Relaxed structures from a DFT study of SiCl3I adsorbed on Si-terminated C54-TiSi2(111)

They can include metastable forms and reference structures, such as a clean host or a free molecule. Learned potentials proposed many of the starting structures, and made any amorphous part.

A slab (Cl3ISi49Ti24), relaxed in rev-vdW-DF2 with the first 30 atoms held:
77
Lattice="11.8869 0 0 -3.2621 11.4608 0 0 0 25" pbc="T T F"
Si 0.07 2.651 6
Si 6.014 2.651 6
Si 2.945 6.471 6
Si 8.889 6.471 6
Si -0.123 10.292 6
Si 5.82 10.292 6
Si 3.042 1.896 6.934
Si 8.986 1.896 6.934
Si -0.026 5.716 6.934
Si 5.917 5.716 6.934
Si 2.849 9.536 6.934
Si 8.792 9.536 6.934
Ti 5.072 0.384 7.256
Ti 11.016 0.384 7.256
Ti 2.004 4.204 7.256
Ti 7.947 4.204 7.256
Ti -1.065 8.024 7.256
Ti 4.879 8.024 7.256
Ti -0.968 3.448 8.19
Ti 4.975 3.448 8.19
Ti 1.907 7.269 8.19
Ti 7.85 7.269 8.19
Ti -1.162 11.089 8.19
Ti 4.782 11.089 8.19
Si 1.062 1.936 8.512
Si 7.005 1.936 8.512
Si 3.937 5.757 8.512
Si 9.88 5.757 8.512
Si 0.868 9.577 8.512
Si 6.812 9.577 8.512
Si 3.998 1.211 9.459
Si 9.939 1.212 9.457
Si 0.93 5.031 9.458
Si 6.871 5.032 9.457
Si -2.14 8.851 9.459
Si 3.804 8.852 9.458
Si 2.921 3.453 9.735
Si 8.863 3.453 9.733
Si -0.148 7.273 9.736
Si 5.795 7.274 9.736
Si 2.727 11.093 9.737
Si 8.669 11.093 9.736
Si -0.05 2.702 10.533
Si 5.894 2.703 10.538
Si 2.826 6.523 10.539
Si 8.768 6.522 10.539
Si -0.242 10.344 10.541
Si 5.7 10.343 10.534
Ti 1.992 1.185 11.13
Ti 7.936 1.184 11.128
Ti -1.076 5.004 11.128
Ti 4.867 5.005 11.127
Ti 1.799 8.825 11.128
Ti 7.742 8.825 11.131
Ti 4.924 0.45 11.9
Ti 10.87 0.452 11.901
Ti 1.859 4.274 11.898
Ti 7.797 4.271 11.897
Ti -1.21 8.091 11.901
Ti 4.73 8.091 11.9
Si 9.753 2.753 12.25
Si 3.806 2.753 12.264
Si 0.737 6.572 12.267
Si 6.68 6.572 12.265
Si -2.328 10.392 12.258
Si 3.61 10.393 12.268
Si 0.197 2.621 12.891
Si 6.142 2.607 12.898
Si 3.074 6.429 12.899
Si 9.015 6.433 12.898
Si 0.007 10.249 12.902
Si 5.946 10.246 12.889
Cl 7.893 0.902 15.828
Cl 11.19 0.509 15.992
I 9.912 3.962 16.093
Si 9.611 1.617 16.676
Cl 9.488 1.403 18.702

A slab (Cl3ISi49Ti24), relaxed in rev-vdW-DF2 with the first 30 atoms held:
77
Lattice="11.8869 0 0 -3.2621 11.4608 0 0 0 25" pbc="T T F"
Si 0.07 2.651 6
Si 6.014 2.651 6
Si 2.945 6.471 6
Si 8.889 6.471 6
Si -0.123 10.292 6
Si 5.82 10.292 6
Si 3.042 1.896 6.934
Si 8.986 1.896 6.934
Si -0.026 5.716 6.934
Si 5.917 5.716 6.934
Si 2.849 9.536 6.934
Si 8.792 9.536 6.934
Ti 5.072 0.384 7.256
Ti 11.016 0.384 7.256
Ti 2.004 4.204 7.256
Ti 7.947 4.204 7.256
Ti -1.065 8.024 7.256
Ti 4.879 8.024 7.256
Ti -0.968 3.448 8.19
Ti 4.975 3.448 8.19
Ti 1.907 7.269 8.19
Ti 7.85 7.269 8.19
Ti -1.162 11.089 8.19
Ti 4.782 11.089 8.19
Si 1.062 1.936 8.512
Si 7.005 1.936 8.512
Si 3.937 5.757 8.512
Si 9.88 5.757 8.512
Si 0.868 9.577 8.512
Si 6.812 9.577 8.512
Si 3.998 1.211 9.457
Si 9.941 1.21 9.459
Si 0.928 5.032 9.458
Si 6.872 5.03 9.458
Si -2.14 8.851 9.459
Si 3.805 8.851 9.458
Si 2.922 3.452 9.735
Si 8.863 3.453 9.736
Si -0.148 7.273 9.737
Si 5.795 7.272 9.736
Si 2.727 11.093 9.736
Si 8.669 11.092 9.735
Si -0.051 2.703 10.534
Si 5.893 2.702 10.538
Si 2.824 6.524 10.535
Si 8.769 6.522 10.54
Si -0.242 10.343 10.54
Si 5.701 10.343 10.539
Ti 1.99 1.183 11.12
Ti 7.935 1.184 11.13
Ti -1.076 5.005 11.129
Ti 4.866 5.004 11.126
Ti 1.799 8.825 11.127
Ti 7.742 8.824 11.128
Ti 4.926 0.449 11.899
Ti 10.869 0.449 11.9
Ti 1.854 4.273 11.894
Ti 7.799 4.27 11.901
Ti -1.214 8.09 11.901
Ti 4.732 8.092 11.899
Si 3.802 2.752 12.258
Si 9.75 2.752 12.265
Si 0.738 6.574 12.266
Si 6.68 6.571 12.266
Si -2.328 10.393 12.263
Si 3.613 10.392 12.264
Si 0.202 2.602 12.892
Si 6.135 2.611 12.898
Si 3.072 6.432 12.893
Si 9.016 6.426 12.9
Si 0.009 10.243 12.9
Si 5.948 10.249 12.9
I 2.695 1.44 15.889
Cl 4.514 4.632 15.923
Cl 1.196 4.798 16.05
Si 2.832 3.74 16.676
Cl 2.914 3.798 18.715

A slab (Cl3ISi49Ti24), relaxed in rev-vdW-DF2 with the first 30 atoms held:
77
Lattice="11.8869 0 0 -3.2621 11.4608 0 0 0 25" pbc="T T F"
Si 0.07 2.651 6
Si 6.014 2.651 6
Si 2.945 6.471 6
Si 8.889 6.471 6
Si -0.123 10.292 6
Si 5.82 10.292 6
Si 3.042 1.896 6.934
Si 8.986 1.896 6.934
Si -0.026 5.716 6.934
Si 5.917 5.716 6.934
Si 2.849 9.536 6.934
Si 8.792 9.536 6.934
Ti 5.072 0.384 7.256
Ti 11.016 0.384 7.256
Ti 2.004 4.204 7.256
Ti 7.947 4.204 7.256
Ti -1.065 8.024 7.256
Ti 4.879 8.024 7.256
Ti -0.968 3.448 8.19
Ti 4.975 3.448 8.19
Ti 1.907 7.269 8.19
Ti 7.85 7.269 8.19
Ti -1.162 11.089 8.19
Ti 4.782 11.089 8.19
Si 1.062 1.936 8.512
Si 7.005 1.936 8.512
Si 3.937 5.757 8.512
Si 9.88 5.757 8.512
Si 0.868 9.577 8.512
Si 6.812 9.577 8.512
Si 3.996 1.213 9.458
Si 9.941 1.211 9.459
Si 0.926 5.034 9.457
Si 6.873 5.031 9.458
Si -2.14 8.852 9.458
Si 3.803 8.851 9.459
Si 2.918 3.454 9.732
Si 8.864 3.453 9.736
Si -0.148 7.274 9.736
Si 5.796 7.273 9.736
Si 2.726 11.093 9.737
Si 8.67 11.093 9.735
Si -0.049 2.704 10.535
Si 5.896 2.704 10.537
Si 2.824 6.521 10.537
Si 8.77 6.523 10.539
Si -0.244 10.343 10.534
Si 5.701 10.344 10.54
Ti 1.992 1.185 11.13
Ti 7.936 1.185 11.13
Ti -1.077 5.005 11.128
Ti 4.867 5.005 11.13
Ti 1.798 8.825 11.132
Ti 7.742 8.825 11.127
Ti 4.926 0.45 11.902
Ti 10.866 0.45 11.899
Ti 1.856 4.271 11.902
Ti 7.801 4.273 11.899
Ti -1.215 8.091 11.9
Ti 4.736 8.094 11.899
Si 3.816 2.751 12.236
Si 9.748 2.752 12.266
Si 0.734 6.572 12.267
Si 6.681 6.572 12.266
Si -2.334 10.393 12.263
Si 3.616 10.392 12.262
Si 0.195 2.604 12.893
Si 6.143 2.614 12.897
Si 3.069 6.444 12.893
Si 9.017 6.429 12.899
Si 0.002 10.246 12.889
Si 5.951 10.25 12.902
Cl 1.634 0.632 15.871
I 3.368 3.865 15.982
Cl 4.952 0.542 16.066
Si 3.276 1.536 16.689
Cl 3.155 1.413 18.723

A slab (Cl3ISi49Ti24), relaxed in rev-vdW-DF2 with the first 30 atoms held:
77
Lattice="11.8869 0 0 -3.2621 11.4608 0 0 0 25" pbc="T T F"
Si 0.07 2.651 6
Si 6.014 2.651 6
Si 2.945 6.471 6
Si 8.889 6.471 6
Si -0.123 10.292 6
Si 5.82 10.292 6
Si 3.042 1.896 6.934
Si 8.986 1.896 6.934
Si -0.026 5.716 6.934
Si 5.917 5.716 6.934
Si 2.849 9.536 6.934
Si 8.792 9.536 6.934
Ti 5.072 0.384 7.256
Ti 11.016 0.384 7.256
Ti 2.004 4.204 7.256
Ti 7.947 4.204 7.256
Ti -1.065 8.024 7.256
Ti 4.879 8.024 7.256
Ti -0.968 3.448 8.19
Ti 4.975 3.448 8.19
Ti 1.907 7.269 8.19
Ti 7.85 7.269 8.19
Ti -1.162 11.089 8.19
Ti 4.782 11.089 8.19
Si 1.062 1.936 8.512
Si 7.005 1.936 8.512
Si 3.937 5.757 8.512
Si 9.88 5.757 8.512
Si 0.868 9.577 8.512
Si 6.812 9.577 8.512
Si 3.998 1.211 9.459
Si 9.94 1.211 9.457
Si 0.93 5.031 9.457
Si 6.872 5.032 9.459
Si -2.139 8.852 9.458
Si 3.804 8.851 9.459
Si 2.92 3.453 9.736
Si 8.865 3.452 9.735
Si -0.148 7.272 9.735
Si 5.795 7.273 9.737
Si 2.727 11.093 9.735
Si 8.67 11.094 9.736
Si -0.05 2.701 10.537
Si 5.893 2.703 10.534
Si 2.826 6.522 10.54
Si 8.768 6.525 10.536
Si -0.242 10.343 10.539
Si 5.701 10.343 10.54
Ti 1.992 1.184 11.128
Ti 7.935 1.185 11.127
Ti -1.077 5.004 11.121
Ti 4.868 5.004 11.131
Ti 1.799 8.824 11.128
Ti 7.742 8.826 11.128
Ti 4.925 0.449 11.9
Ti 10.869 0.451 11.899
Ti 1.856 4.27 11.899
Ti 7.8 4.272 11.896
Ti -1.212 8.093 11.898
Ti 4.731 8.091 11.902
Si 3.805 2.752 12.266
Si 9.751 2.755 12.255
Si 0.734 6.571 12.267
Si 6.684 6.574 12.265
Si -2.331 10.393 12.264
Si 3.614 10.393 12.264
Si 0.198 2.61 12.897
Si 6.142 2.604 12.89
Si 3.072 6.427 12.9
Si 9.022 6.428 12.895
Si 0.004 10.248 12.9
Si 5.949 10.251 12.901
Cl 8.873 1.819 15.834
I -0.989 4.888 15.975
Cl 7.229 4.7 16.066
Si 8.898 3.684 16.672
Cl 8.857 3.497 18.704

A slab (Cl3ISi49Ti24), relaxed in rev-vdW-DF2 with the first 30 atoms held:
77
Lattice="11.8869 0 0 -3.2621 11.4608 0 0 0 25" pbc="T T F"
Si 0.07 2.651 6
Si 6.014 2.651 6
Si 2.945 6.471 6
Si 8.889 6.471 6
Si -0.123 10.292 6
Si 5.82 10.292 6
Si 3.042 1.896 6.934
Si 8.986 1.896 6.934
Si -0.026 5.716 6.934
Si 5.917 5.716 6.934
Si 2.849 9.536 6.934
Si 8.792 9.536 6.934
Ti 5.072 0.384 7.256
Ti 11.016 0.384 7.256
Ti 2.004 4.204 7.256
Ti 7.947 4.204 7.256
Ti -1.065 8.024 7.256
Ti 4.879 8.024 7.256
Ti -0.968 3.448 8.19
Ti 4.975 3.448 8.19
Ti 1.907 7.269 8.19
Ti 7.85 7.269 8.19
Ti -1.162 11.089 8.19
Ti 4.782 11.089 8.19
Si 1.062 1.936 8.512
Si 7.005 1.936 8.512
Si 3.937 5.757 8.512
Si 9.88 5.757 8.512
Si 0.868 9.577 8.512
Si 6.812 9.577 8.512
Si 3.997 1.212 9.457
Si 9.941 1.21 9.459
Si 0.929 5.032 9.458
Si 6.873 5.031 9.459
Si -2.14 8.851 9.457
Si 3.803 8.851 9.459
Si 2.921 3.453 9.735
Si 8.864 3.452 9.735
Si -0.148 7.274 9.735
Si 5.795 7.273 9.737
Si 2.726 11.093 9.736
Si 8.67 11.092 9.736
Si -0.05 2.703 10.539
Si 5.892 2.702 10.533
Si 2.826 6.523 10.54
Si 8.77 6.523 10.539
Si -0.244 10.342 10.533
Si 5.701 10.343 10.542
Ti 1.992 1.183 11.123
Ti 7.935 1.186 11.13
Ti -1.077 5.005 11.127
Ti 4.868 5.004 11.13
Ti 1.798 8.825 11.13
Ti 7.742 8.824 11.127
Ti 10.868 0.45 11.899
Ti 4.926 0.452 11.901
Ti 1.854 4.27 11.898
Ti 7.804 4.273 11.899
Ti -1.213 8.092 11.899
Ti 4.731 8.09 11.902
Si 3.805 2.751 12.26
Si 9.754 2.753 12.262
Si 0.738 6.572 12.263
Si 6.682 6.572 12.265
Si -2.335 10.393 12.266
Si 3.616 10.392 12.258
Si 0.205 2.602 12.9
Si 6.139 2.62 12.889
Si 3.074 6.425 12.9
Si 9.018 6.43 12.899
Si 0.001 10.249 12.89
Si 5.951 10.249 12.903
Cl 5.303 0.467 15.989
I 1.637 0.762 15.978
Cl 4.036 3.543 16.049
Si 3.787 1.629 16.726
Cl 3.891 1.63 18.764
